Sr3CS (P3m1)

Sr3CS was built from Sr3CSe (P3m1; itself a randomly generated crystal) by replacing Se by S.

GPAW relaxed the cell in PBEsol, with GPAW's PBE PAW data sets, plane waves to 500 eV, Gaussian smearing of 0.1 eV. A copy was also relaxed with the machine-learned potential MACE-MPA-0.

Computing times, on virtual CPUs of a shared server
Method | k-points | One run
PBEsol (GPAW) | 11×11×4 | 2 min on 2 CPUs
r2SCAN (VASP) | 11×11×4 | not given
HSE06 (VASP) | 6×6×2 | not given
MACE-MPA-0 | n/a | under 1 s on 1 CPU
One run is the wall time to compute the 5-atom cell from scratch, at fixed geometry with those k-points, plus any analysis of its bands, orbitals and charges, which differs between methods.

The density of states is a broadened average over interpolated bands, and can be 20% or more from the value at the Fermi level itself. The orbitals' densities at the program's own Fermi level add up to more than the PBEsol density of states. Two such values in three are over 10% too low, and some by half. The formation energy's elemental references include diamond-cubic C and the S8 molecule.

The crystal is trigonal (P3m1). Its primitive cell in POSCAR format:
Sr3CS
1.0
4.0511 0 0
-2.0256 3.5084 0
0 0 10.6877
C S Sr
1 1 3
Direct
0 0 0.325
0.3333 0.6667 0.9781
0.6667 0.3333 0.1761
0.3333 0.6667 0.4473
0.6667 0.3333 0.8258

At 0 K, MACE-MPA-0 finds no imaginary vibration in a supercell of 80 atoms.

Method | Formation energy (eV/atom) | Volume per atom (Å³) | Bulk modulus (GPa) | Density of states within 0.4 eV of E_F (states/eV per atom)
PBEsol | −0.374 | 30.38 | n/a | 1.00
MACE-MPA-0 | −0.430 | 31.83 | 26 | n/a

It has no band gap in PBEsol, and the states at the Fermi level are mainly C p and Sr d.